Relaxed structures from a DFT study of interstitial Si at the Si core of the Frank partial of vacancy type in SiC (P63mc)

They can include metastable forms and reference structures, such as a clean host or a free molecule. Learned potentials proposed many of the starting structures, and made any amorphous part.

The defect in the dipole's cell (C360Si361, charge -1, net moment 1 μB), relaxed in r2SCAN:
721
Lattice="15.9459 -19.0004 0.0069 16.0182 19.0004 0.1043 0 0 12.3107" pbc="T T T"
Si 21.263 -10.891 0.05
C 15.936 -9.06 0.034
Si 19.469 -8.438 0.048
C 14.193 -6.475 0.044
C 21.248 -9.004 0.056
Si 24.794 -8.06 0.079
C 19.472 -6.555 0.061
C 24.795 -6.192 0.082
Si 15.979 -5.923 0.056
Si 21.226 -5.879 0.07
Si 26.514 -5.297 0.089
C 16.025 -4.056 0.078
C 21.23 -4.022 0.08
C 10.705 -3.7 0.059
Si 17.79 -3.438 0.076
Si 22.966 -3.356 0.105
C 26.495 -3.37 0.098
Si 12.545 -3.331 0.084
C 17.865 -1.566 0.086
C 23.069 -1.498 0.145
Si 16.129 -0.935 0.108
Si 21.306 -0.932 0.091
C 28.241 -0.526 0.14
C 16.123 0.928 0.116
Si 19.521 1.543 0.073
C 8.986 2.859 0.116
C 24.705 3.139 0.112
C 14.294 3.404 0.132
C 19.493 3.417 0.084
Si 26.532 3.423 0.11
Si 10.732 3.737 0.141
Si 16.035 4.047 0.109
C 10.687 5.593 0.11
Si 7.116 5.737 0.07
C 16.013 5.919 0.098
Si 12.458 6.36 0.108
Si 17.775 6.559 0.086
C 7.124 7.642 0.073
C 12.467 8.234 0.099
C 17.773 8.45 0.082
Si 10.657 8.66 0.095
Si 15.998 9.056 0.089
C 10.659 10.536 0.09
C 15.984 10.954 0.087
Si 14.185 11.503 0.104
C 14.168 13.419 0.122
Si 28.245 -2.51 0.181
C 12.687 -1.508 0.153
Si 10.977 -0.87 0.212
Si 14.389 1.546 0.16
C 11.039 0.917 0.27
Si 9.22 1.02 0.388
Si 24.32 1.35 0.353
Si 6.352 0.23 1.23
C 7.994 -3.314 1.412
Si 4.455 -2.306 1.44
C 4.492 -0.358 1.365
C 16.784 -16.755 1.495
C 18.618 -14.201 1.531
C 13.232 -14.028 1.518
Si 15.03 -13.482 1.527
C 15.042 -11.56 1.548
C 9.726 -11.065 1.533
Si 13.287 -10.803 1.546
C 7.942 -8.374 1.51
Si 11.514 -8.13 1.544
C 6.161 -5.67 1.489
Si 7.966 -5.218 1.47
C 2.629 -2.906 1.48
Si 0.8 0.317 1.472
Si 22.168 1.519 1.541
C 6.348 2.282 1.485
Si 2.663 2.877 1.486
Si 20.405 -13.522 1.555
C 20.399 -11.593 1.58
Si 18.607 -10.997 1.567
C 18.595 -9.098 1.582
C 13.266 -8.913 1.558
C 23.922 -8.763 1.616
Si 16.829 -8.45 1.577
Si 22.115 -8.317 1.601
C 16.839 -6.564 1.593
C 22.113 -6.452 1.608
C 11.517 -6.251 1.556
Si 18.605 -5.938 1.6
Si 13.337 -5.822 1.584
Si 23.865 -5.734 1.624
C 18.635 -4.069 1.615
C 13.394 -3.975 1.619
C 23.841 -3.923 1.633
Si 15.179 -3.414 1.621
Si 20.384 -3.414 1.618
Si 9.813 -3.007 1.601
Si 25.489 -2.997 1.63
C 15.272 -1.552 1.649
C 20.459 -1.556 1.628
Si 24.209 -1.123 1.63
Si 18.714 -0.939 1.63
C 30.929 -0.323 1.614
C 25.297 0.42 1.64
Si 27.212 0.459 1.566
C 18.681 0.925 1.619
C 27.374 2.511 1.58
Si 29.187 3.022 1.603
Si 8.037 3.301 1.631
C 16.894 3.434 1.646
C 22.087 3.377 1.615
Si 23.874 3.827 1.644
Si 18.644 4.048 1.628
C 8.028 5.209 1.619
C 23.929 5.673 1.634
C 13.372 5.83 1.648
C 18.642 5.925 1.624
Si 25.748 6.042 1.634
Si 9.776 6.084 1.643
Si 15.127 6.523 1.637
Si 20.417 6.501 1.617
C 9.794 7.965 1.634
Si 7.98 8.361 1.614
C 15.125 8.407 1.63
C 20.418 8.388 1.616
Si 23.988 8.737 1.624
Si 13.328 8.918 1.638
Si 18.657 9.068 1.62
C 13.319 10.811 1.64
C 18.643 10.968 1.617
Si 11.509 11.275 1.628
Si 22.199 11.42 1.61
Si 16.86 11.617 1.625
C 11.497 13.187 1.629
C 16.845 13.541 1.625
Si 18.638 14.169 1.605
Si 14.991 16.727 1.629
C 29.157 -3.041 1.706
Si 13.547 -0.915 1.687
C 13.564 0.925 1.712
Si 16.952 1.558 1.651
C 11.678 3.315 1.689
Si 13.41 3.981 1.67
Si 13.238 14.019 1.661
C 9.946 -1.178 1.783
Si 11.826 1.502 1.781
C 8.761 -0.07 2.037
C 7.281 -0.561 2.611
Si 7.177 -2.509 2.908
Si 3.567 0.304 2.942
C 14.043 -16.691 3.041
Si 15.871 -16.098 3.04
Si 8.845 -7.837 3.048
C 8.83 -5.94 3.026
Si 5.309 -4.946 3.024
C 5.343 -3.002 2.987
C 1.729 -0.328 2.996
C 3.586 2.236 3.015
Si 5.403 2.905 3.034
C 15.912 -14.168 3.063
Si 17.711 -13.555 3.073
Si 12.379 -13.287 3.061
C 17.715 -11.636 3.099
C 12.382 -11.368 3.078
Si 15.941 -10.963 3.093
Si 21.262 -10.892 3.127
Si 10.635 -10.546 3.071
C 15.934 -9.067 3.108
C 21.249 -9.005 3.134
C 10.601 -8.657 3.077
Si 14.178 -8.353 3.101
Si 19.471 -8.437 3.124
C 19.477 -6.551 3.137
C 14.193 -6.477 3.12
Si 15.979 -5.924 3.133
Si 21.234 -5.873 3.145
Si 10.658 -5.562 3.094
C 10.705 -3.7 3.136
Si 21.356 -0.912 3.145
C 28.081 -0.284 3.145
Si 29.969 0.347 3.142
C 21.275 0.916 3.099
Si 19.541 1.544 3.148
Si 26.546 3.316 3.141
C 5.382 4.867 3.085
Si 7.116 5.738 3.146
C 7.124 7.643 3.148
C 19.526 13.505 3.145
Si 17.731 16.746 3.129
Si 24.797 -8.058 3.16
C 24.8 -6.191 3.163
Si 26.519 -5.282 3.172
C 16.023 -4.056 3.156
C 21.248 -4.01 3.152
Si 17.787 -3.437 3.155
C 26.489 -3.353 3.175
Si 12.545 -3.33 3.161
Si 22.99 -3.328 3.166
Si 28.167 -2.364 3.193
C 17.858 -1.567 3.167
C 12.687 -1.507 3.231
C 23.156 -1.434 3.173
Si 16.124 -0.935 3.188
C 16.113 0.928 3.195
Si 14.384 1.546 3.239
C 8.987 2.859 3.193
C 24.705 3.091 3.163
C 14.291 3.404 3.21
C 19.488 3.418 3.164
Si 10.733 3.736 3.219
Si 16.032 4.049 3.187
Si 21.246 3.987 3.156
C 26.601 5.259 3.153
C 10.688 5.593 3.188
C 16.01 5.921 3.176
C 21.272 5.854 3.157
Si 23.068 6.341 3.166
Si 12.458 6.36 3.186
Si 17.772 6.562 3.164
C 12.467 8.235 3.178
C 23.071 8.217 3.161
C 17.769 8.455 3.16
Si 10.658 8.664 3.172
Si 21.317 8.958 3.156
Si 15.993 9.063 3.167
C 10.662 10.543 3.166
C 21.301 10.85 3.15
C 15.978 10.963 3.166
Si 14.178 11.523 3.181
Si 19.536 11.583 3.153
C 14.158 13.452 3.197
Si 15.931 14.171 3.168
C 15.913 16.102 3.166
Si 10.977 -0.87 3.29
C 11.041 0.917 3.348
Si 24.501 1.244 3.266
Si 9.221 1.02 3.465
Si 6.353 0.23 4.308
C 4.494 -0.357 4.443
Si 7.967 -5.218 4.548
C 7.995 -3.314 4.489
Si 4.454 -2.305 4.519
Si 0.79 0.324 4.544
C 16.783 -16.75 4.574
C 18.617 -14.2 4.608
C 13.233 -14.022 4.599
Si 15.03 -13.479 4.606
Si 20.405 -13.521 4.631
C 15.041 -11.559 4.627
C 9.726 -11.076 4.601
Si 18.606 -10.995 4.643
Si 13.285 -10.806 4.619
C 13.266 -8.914 4.632
C 7.943 -8.373 4.587
Si 11.514 -8.129 4.618
C 11.518 -6.25 4.633
C 6.162 -5.671 4.567
C 2.626 -2.904 4.561
Si 22.203 1.485 4.639
C 6.349 2.282 4.561
Si 2.663 2.878 4.563
C 20.399 -11.593 4.656
C 18.596 -9.097 4.657
C 23.921 -8.764 4.692
Si 16.829 -8.451 4.651
Si 22.116 -8.315 4.677
C 16.841 -6.563 4.668
C 22.114 -6.449 4.684
Si 18.607 -5.936 4.676
Si 13.337 -5.821 4.66
Si 23.864 -5.724 4.698
C 18.64 -4.065 4.689
C 13.393 -3.975 4.696
C 23.84 -3.907 4.704
Si 15.178 -3.413 4.698
Si 20.393 -3.407 4.687
Si 9.813 -3.007 4.679
Si 25.486 -2.978 4.714
C 29.106 -2.944 4.747
C 15.268 -1.552 4.728
C 20.485 -1.55 4.683
Si 24.226 -1.088 4.721
Si 18.728 -0.938 4.697
C 30.899 -0.305 4.683
Si 27.199 0.527 4.7
C 18.677 0.924 4.685
Si 16.951 1.557 4.723
C 27.372 2.534 4.679
Si 29.187 3.035 4.687
Si 8.037 3.301 4.707
C 16.891 3.434 4.723
C 22.091 3.356 4.681
Si 23.876 3.793 4.7
Si 13.411 3.981 4.749
Si 18.639 4.049 4.704
C 8.028 5.209 4.696
C 23.93 5.654 4.695
C 13.372 5.83 4.726
C 18.638 5.927 4.702
Si 25.748 6.023 4.691
Si 9.776 6.085 4.72
Si 15.127 6.525 4.716
Si 20.412 6.507 4.695
C 9.794 7.966 4.71
Si 7.979 8.361 4.69
C 15.123 8.41 4.708
C 20.413 8.392 4.694
Si 23.989 8.737 4.696
Si 13.327 8.923 4.715
Si 18.654 9.072 4.698
C 13.316 10.82 4.714
C 18.64 10.972 4.694
Si 11.508 11.282 4.705
Si 22.199 11.419 4.687
Si 16.857 11.624 4.703
C 11.493 13.198 4.707
C 16.841 13.547 4.705
Si 13.214 14.073 4.72
Si 18.636 14.171 4.684
Si 14.967 16.752 4.702
Si 13.545 -0.914 4.766
C 25.305 0.452 4.772
C 13.564 0.925 4.793
C 11.678 3.315 4.768
C 9.946 -1.177 4.861
Si 11.826 1.502 4.86
C 8.762 -0.07 5.115
C 7.282 -0.561 5.689
Si 7.178 -2.508 5.985
Si 3.566 0.306 6.016
C 14.046 -16.672 6.125
Si 15.876 -16.087 6.12
C 15.917 -14.159 6.142
Si 12.379 -13.267 6.136
Si 10.634 -10.541 6.139
C 10.601 -8.653 6.15
Si 8.844 -7.836 6.125
C 8.83 -5.939 6.103
Si 5.31 -4.946 6.101
C 5.344 -3.002 6.063
C 1.723 -0.322 6.069
C 3.589 2.238 6.091
Si 5.404 2.906 6.11
Si 17.715 -13.55 6.15
C 17.718 -11.631 6.176
C 12.384 -11.354 6.157
Si 15.945 -10.956 6.168
Si 21.263 -10.891 6.202
C 15.935 -9.063 6.183
C 21.248 -9.006 6.209
Si 14.178 -8.351 6.175
Si 19.471 -8.435 6.2
Si 24.796 -8.06 6.234
C 14.194 -6.476 6.196
C 19.476 -6.55 6.213
C 24.797 -6.193 6.236
Si 15.98 -5.923 6.208
Si 21.232 -5.872 6.221
Si 10.658 -5.562 6.171
C 16.025 -4.055 6.232
C 21.244 -4.008 6.226
C 10.705 -3.7 6.214
Si 17.79 -3.437 6.229
Si 12.545 -3.331 6.239
Si 22.985 -3.325 6.24
C 17.862 -1.566 6.236
C 23.153 -1.432 6.25
Si 21.349 -0.91 6.217
C 28.088 -0.25 6.24
Si 29.969 0.367 6.229
C 21.218 0.911 6.159
Si 19.518 1.544 6.217
C 24.704 3.111 6.237
C 19.485 3.419 6.237
Si 26.533 3.376 6.201
Si 21.246 3.984 6.216
C 5.384 4.867 6.161
C 26.596 5.296 6.222
Si 7.116 5.738 6.222
C 21.273 5.852 6.228
Si 23.069 6.341 6.229
Si 17.772 6.563 6.243
C 7.124 7.642 6.224
C 23.071 8.218 6.232
C 17.768 8.456 6.239
Si 10.657 8.663 6.248
Si 21.317 8.958 6.232
Si 15.991 9.066 6.245
C 10.66 10.541 6.24
C 21.301 10.85 6.228
C 15.972 10.97 6.242
Si 19.537 11.584 6.23
C 19.528 13.504 6.221
Si 15.922 14.184 6.244
C 15.887 16.118 6.245
Si 17.719 16.751 6.206
Si 26.515 -5.282 6.252
C 26.481 -3.351 6.26
Si 28.141 -2.329 6.29
C 12.686 -1.507 6.309
Si 16.128 -0.935 6.262
C 16.122 0.928 6.276
Si 24.406 1.272 6.308
Si 14.389 1.546 6.318
C 8.986 2.859 6.271
C 14.293 3.404 6.289
Si 10.733 3.737 6.297
Si 16.034 4.048 6.266
C 10.687 5.593 6.265
C 16.011 5.921 6.254
Si 12.457 6.36 6.263
C 12.466 8.235 6.254
Si 14.171 11.535 6.251
C 14.141 13.481 6.259
Si 10.976 -0.87 6.368
C 11.04 0.917 6.426
Si 9.22 1.021 6.543
Si 6.353 0.231 7.384
C 4.493 -0.357 7.519
C 6.162 -5.67 7.645
Si 7.966 -5.218 7.625
C 7.995 -3.314 7.567
C 2.627 -2.905 7.632
Si 4.454 -2.305 7.593
Si 0.798 0.333 7.62
Si 22.183 1.5 7.622
C 6.349 2.282 7.639
Si 2.67 2.884 7.639
C 16.795 -16.737 7.652
C 18.624 -14.193 7.685
C 13.242 -13.985 7.676
Si 15.042 -13.457 7.684
Si 20.409 -13.518 7.708
C 20.402 -11.59 7.734
C 15.048 -11.543 7.705
C 9.723 -11.049 7.674
Si 18.611 -10.99 7.719
Si 13.291 -10.792 7.695
C 18.597 -9.093 7.733
C 13.267 -8.905 7.709
C 7.94 -8.371 7.664
Si 16.829 -8.448 7.727
Si 11.513 -8.129 7.696
C 16.84 -6.562 7.745
C 11.517 -6.25 7.71
Si 13.337 -5.822 7.737
C 20.464 -1.554 7.749
Si 27.213 0.643 7.733
C 27.364 2.641 7.727
C 22.087 3.362 7.745
C 23.918 -8.769 7.768
Si 22.113 -8.319 7.753
C 22.108 -6.455 7.76
Si 18.606 -5.938 7.753
Si 23.857 -5.739 7.77
C 18.637 -4.068 7.766
C 13.394 -3.975 7.773
C 23.828 -3.928 7.772
Si 15.179 -3.414 7.775
Si 20.388 -3.412 7.763
Si 9.813 -3.007 7.756
Si 25.47 -3.009 7.798
C 15.272 -1.552 7.804
Si 24.216 -1.101 7.803
Si 13.547 -0.915 7.843
Si 18.719 -0.939 7.77
C 30.912 -0.281 7.764
C 25.284 0.443 7.799
C 18.69 0.924 7.775
Si 16.958 1.557 7.809
Si 29.199 3.086 7.762
Si 8.036 3.301 7.785
C 11.678 3.315 7.845
C 16.897 3.433 7.803
Si 23.865 3.824 7.751
Si 13.411 3.98 7.826
Si 18.647 4.047 7.781
C 8.027 5.21 7.774
C 23.927 5.677 7.765
C 13.372 5.829 7.803
C 18.643 5.925 7.78
Si 9.775 6.084 7.797
Si 25.74 6.068 7.753
Si 15.127 6.523 7.793
Si 20.42 6.499 7.773
C 9.794 7.965 7.787
Si 7.978 8.358 7.766
C 15.124 8.408 7.786
C 20.418 8.387 7.773
Si 23.986 8.742 7.772
Si 13.328 8.919 7.79
Si 18.656 9.069 7.776
C 13.317 10.814 7.785
C 18.641 10.969 7.771
Si 11.507 11.27 7.78
Si 22.198 11.421 7.765
Si 16.858 11.621 7.777
C 11.486 13.178 7.786
C 16.842 13.544 7.774
Si 13.205 14.051 7.802
Si 18.636 14.17 7.757
Si 14.952 16.769 7.798
C 29.072 -2.936 7.857
C 9.946 -1.177 7.938
C 13.564 0.925 7.869
Si 11.827 1.502 7.937
C 8.761 -0.07 8.192
C 7.281 -0.561 8.766
C 5.343 -3.002 9.14
Si 7.177 -2.509 9.062
C 1.727 -0.325 9.143
Si 3.567 0.306 9.094
C 14.101 -16.58 9.201
Si 15.907 -16.041 9.196
C 15.94 -14.126 9.219
Si 17.729 -13.534 9.227
Si 12.398 -13.232 9.216
C 12.394 -11.331 9.235
Si 15.952 -10.947 9.247
Si 10.634 -10.539 9.222
C 10.6 -8.653 9.231
Si 8.843 -7.836 9.203
C 8.83 -5.939 9.181
Si 10.658 -5.562 9.25
Si 5.309 -4.946 9.178
C 21.323 0.91 9.239
C 3.59 2.239 9.17
Si 5.404 2.906 9.189
Si 26.522 3.526 9.246
C 5.384 4.868 9.24
C 17.727 -11.62 9.253
Si 21.263 -10.89 9.282
C 15.937 -9.057 9.262
C 21.248 -9.004 9.29
Si 19.47 -8.437 9.28
Si 14.179 -8.348 9.255
Si 24.785 -8.074 9.317
C 19.472 -6.554 9.293
C 14.193 -6.474 9.275
C 24.772 -6.218 9.319
Si 15.98 -5.923 9.287
Si 21.227 -5.88 9.3
Si 26.478 -5.359 9.336
C 16.025 -4.056 9.31
C 21.235 -4.022 9.305
C 10.706 -3.7 9.292
C 26.404 -3.49 9.344
Si 17.79 -3.438 9.307
Si 22.973 -3.356 9.307
Si 12.546 -3.331 9.317
C 17.863 -1.568 9.315
C 23.083 -1.5 9.274
Si 16.128 -0.936 9.34
Si 21.33 -0.931 9.274
C 28.195 0.248 9.284
Si 30.031 0.488 9.294
Si 19.564 1.544 9.293
C 8.986 2.859 9.349
C 24.691 3.192 9.286
C 19.501 3.415 9.318
Si 16.035 4.048 9.343
Si 21.264 3.968 9.301
C 26.601 5.385 9.289
C 10.687 5.593 9.343
Si 7.116 5.738 9.301
C 21.282 5.84 9.313
C 16.012 5.92 9.331
Si 23.075 6.338 9.311
Si 12.458 6.359 9.341
Si 17.774 6.56 9.32
C 7.124 7.642 9.303
C 12.467 8.234 9.331
C 23.075 8.216 9.314
C 17.771 8.452 9.316
Si 10.657 8.66 9.326
Si 21.32 8.957 9.31
Si 15.995 9.06 9.322
C 10.656 10.537 9.319
C 21.302 10.849 9.305
C 15.979 10.96 9.318
Si 14.179 11.514 9.321
Si 19.537 11.582 9.307
C 14.156 13.443 9.323
C 19.526 13.504 9.297
Si 15.928 14.167 9.312
C 15.908 16.1 9.303
Si 17.729 16.748 9.276
C 12.688 -1.508 9.386
Si 10.977 -0.87 9.446
C 16.118 0.927 9.352
Si 24.888 1.362 9.393
Si 14.387 1.546 9.395
C 14.294 3.404 9.366
Si 10.733 3.736 9.374
Si 28.083 -2.664 9.489
C 11.04 0.917 9.503
Si 9.22 1.02 9.621
Si 26.95 1.244 10.281
Si 6.352 0.23 10.462
C 7.994 -3.314 10.644
C 4.493 -0.357 10.597
C 16.793 -16.745 10.726
C 7.941 -8.372 10.743
C 6.161 -5.67 10.722
Si 7.966 -5.218 10.703
C 2.627 -2.906 10.71
Si 4.455 -2.306 10.671
Si 0.799 0.322 10.695
C 6.348 2.282 10.717
Si 2.669 2.881 10.72
C 18.623 -14.195 10.764
C 13.266 -13.954 10.757
Si 20.408 -13.52 10.788
Si 15.056 -13.441 10.762
C 20.402 -11.591 10.813
C 15.057 -11.532 10.784
C 9.725 -11.058 10.763
Si 18.61 -10.992 10.801
Si 13.294 -10.79 10.78
C 18.595 -9.095 10.815
C 13.268 -8.904 10.791
Si 16.829 -8.449 10.809
Si 22.116 -8.313 10.834
Si 11.513 -8.128 10.776
C 16.839 -6.562 10.825
C 22.114 -6.443 10.842
C 11.517 -6.25 10.789
Si 18.605 -5.938 10.833
Si 13.337 -5.822 10.816
C 18.637 -4.068 10.846
Si 20.389 -3.415 10.844
Si 9.813 -3.007 10.834
C 20.474 -1.552 10.838
Si 27.407 -0.789 10.762
C 30.913 -0.313 10.816
C 18.696 0.924 10.838
Si 22.139 1.449 10.809
C 27.389 2.894 10.846
Si 29.24 3.129 10.848
C 22.111 3.317 10.844
Si 20.42 6.5 10.848
Si 7.978 8.357 10.848
C 20.419 8.387 10.849
C 18.643 10.968 10.849
Si 22.198 11.42 10.843
Si 18.636 14.168 10.835
Si 14.984 16.715 10.843
C 23.917 -8.771 10.852
Si 23.865 -5.706 10.857
C 13.394 -3.975 10.852
C 23.842 -3.875 10.869
Si 15.179 -3.414 10.854
C 29.188 -3.123 10.941
Si 25.496 -2.883 10.873
C 15.272 -1.553 10.882
Si 23.933 -1.063 10.868
Si 13.547 -0.915 10.921
Si 18.722 -0.941 10.851
C 23.917 0.769 10.902
C 13.564 0.924 10.947
Si 16.96 1.556 10.877
Si 8.036 3.301 10.863
C 11.678 3.315 10.923
C 16.898 3.432 10.878
Si 23.882 3.809 10.858
Si 13.411 3.98 10.903
Si 18.647 4.046 10.858
C 8.027 5.209 10.852
C 23.93 5.662 10.858
C 13.372 5.829 10.881
C 18.644 5.923 10.856
Si 9.775 6.084 10.876
Si 25.744 6.055 10.86
Si 15.128 6.521 10.87
C 9.794 7.964 10.866
C 15.126 8.404 10.863
Si 23.988 8.74 10.854
Si 13.331 8.916 10.868
Si 18.658 9.067 10.853
C 13.323 10.809 10.866
Si 11.51 11.259 10.865
Si 16.859 11.615 10.856
C 11.498 13.159 10.865
C 16.841 13.54 10.852
Si 13.252 13.972 10.891
C 9.946 -1.178 11.016
Si 11.826 1.502 11.015
C 8.761 -0.071 11.27
C 7.281 -0.562 11.844
Si 7.177 -2.509 12.14
C 5.343 -3.002 12.218
C 1.725 -0.327 12.224
Si 3.566 0.304 12.172
C 3.589 2.237 12.249
C 14.037 -16.701 12.266
Si 15.874 -16.101 12.27
C 15.917 -14.165 12.295
Si 17.715 -13.554 12.307
Si 12.386 -13.255 12.3
C 17.718 -11.633 12.333
C 12.387 -11.347 12.313
Si 15.948 -10.953 12.33
Si 10.634 -10.542 12.306
C 10.6 -8.654 12.31
Si 14.179 -8.35 12.337
Si 8.844 -7.837 12.282
C 8.829 -5.939 12.259
Si 10.658 -5.562 12.328
Si 5.309 -4.946 12.256
C 21.235 0.904 12.346
Si 5.404 2.905 12.267
C 5.383 4.867 12.319
Si 30.005 0.296 12.377
Si 21.256 3.978 12.382
C 26.595 5.323 12.411
C 21.278 5.845 12.384
Si 23.073 6.338 12.397
C 23.074 8.215 12.394
Si 21.319 8.956 12.388
C 21.302 10.848 12.383
Si 19.537 11.582 12.385
C 19.526 13.504 12.375
Si 15.932 14.162 12.397
C 15.913 16.099 12.389
Si 17.731 16.745 12.357
